Relaxed point defects in La3Ge5 (R32)

Each is one defect in a periodic cell, named by the atoms that it adds and removes. Nearby atoms may have rearranged, and its site needn't be the most stable one. Unless it was free, the lattice is the bulk crystal's, which may come from another functional.

One La vacancy (Ge30La17), relaxed in r2SCAN:
47
Lattice="3.5996 2.0782 -8.8644 3.5996 -10.391 4.4322 -7.1991 -12.4692 0" pbc="T T T"
Ge -1.048 -5.985 -8.858
La -2.373 -12.491 -6.667
La 1.125 -2.034 -6.657
La -2.403 -8.281 -6.628
La 1.226 -6.222 -6.62
La 4.796 -4.187 -6.624
Ge -3.61 -10.414 -4.558
Ge 3.589 -10.4 -4.561
Ge 0.016 -16.628 -4.531
Ge 0.01 -12.468 -4.458
Ge 0.012 -4.149 -4.501
Ge -1.06 -18.948 -4.422
Ge -1.434 -14.533 -4.4
Ge 2.513 -12.706 -4.417
Ge 6.106 -10.17 -4.438
Ge 2.185 -8.312 -4.438
Ge -1.086 -6.435 -4.434
Ge 2.534 -3.928 -4.432
Ge 2.519 -0.226 -4.411
Ge -1.079 -10.238 -4.342
Ge 3.615 -6.241 -4.317
La -2.354 -16.633 -2.215
La 1.176 -14.548 -2.2
La -2.387 -12.413 -2.216
La -2.396 -8.359 -2.221
La 4.723 -8.374 -2.212
La 1.179 -6.24 -2.21
La 1.178 -2.112 -2.212
Ge -3.602 -14.554 -0.152
Ge -1.075 -10.544 -0.09
Ge -1.483 -18.724 -0.007
Ge -1.082 -14.329 0.013
Ge -5.055 -12.471 0.03
Ge 2.184 -12.465 -0.011
Ge 0.013 -8.303 0.02
Ge 2.535 -8.044 0
Ge -1.449 -6.257 -0.013
Ge 2.527 -4.406 0.012
Ge -0.011 -16.636 0.094
Ge -3.602 -10.367 0.107
Ge 3.594 -10.381 0.086
Ge -0.013 -4.169 0.107
La -2.361 -20.789 2.226
La -2.41 -16.593 2.202
La 1.229 -14.545 2.208
La -2.41 -12.488 2.191
La 1.18 -10.36 2.212

One Ge vacancy (Ge29La18), relaxed in r2SCAN:
47
Lattice="3.5996 2.0782 -8.8644 3.5996 -10.391 4.4322 -7.1991 -12.4692 0" pbc="T T T"
Ge -1.061 -5.994 -8.856
La -2.451 -8.241 -6.664
La 1.225 -6.238 -6.669
La -2.359 -12.52 -6.632
La 1.18 -2.046 -6.645
Ge -3.597 -10.397 -4.564
Ge -1.06 -18.918 -4.454
Ge 0.004 -16.608 -4.538
Ge 3.596 -10.388 -4.534
Ge -1.055 -10.149 -4.497
Ge 0.001 -4.164 -4.514
Ge -1.507 -14.544 -4.44
Ge -4.661 -12.714 -4.38
Ge 2.536 -12.713 -4.435
Ge 2.116 -8.321 -4.449
Ge -1.062 -6.497 -4.447
Ge 2.556 -3.897 -4.448
Ge -0.007 -12.471 -4.321
Ge 3.599 -6.242 -4.323
La -2.374 -16.621 -2.206
La 1.163 -14.575 -2.208
La -2.395 -12.424 -2.211
La 1.217 -10.386 -2.212
La -2.431 -8.36 -2.22
La 4.777 -8.356 -2.222
La 1.176 -6.208 -2.22
La 1.155 -2.172 -2.218
Ge -3.734 -14.463 -0.053
Ge -0.005 -8.296 -0.102
Ge -1.502 -18.727 -0.001
Ge -1.175 -14.405 -0.027
Ge 2.137 -12.473 -0.008
Ge -1.175 -10.545 0.001
Ge 2.547 -8.079 -0.003
Ge -1.495 -6.23 -0.015
Ge 2.54 -4.394 -0.032
Ge -1.059 -1.871 -0.003
Ge -0.006 -16.659 0.091
Ge -3.733 -10.478 0.053
Ge 3.596 -10.399 0.112
Ge 0.002 -4.178 0.122
La -2.355 -20.75 2.2
La -2.423 -16.588 2.208
La 1.214 -14.554 2.195
La -2.394 -12.517 2.197
La 1.168 -10.358 2.204
La 1.186 -6.273 2.204
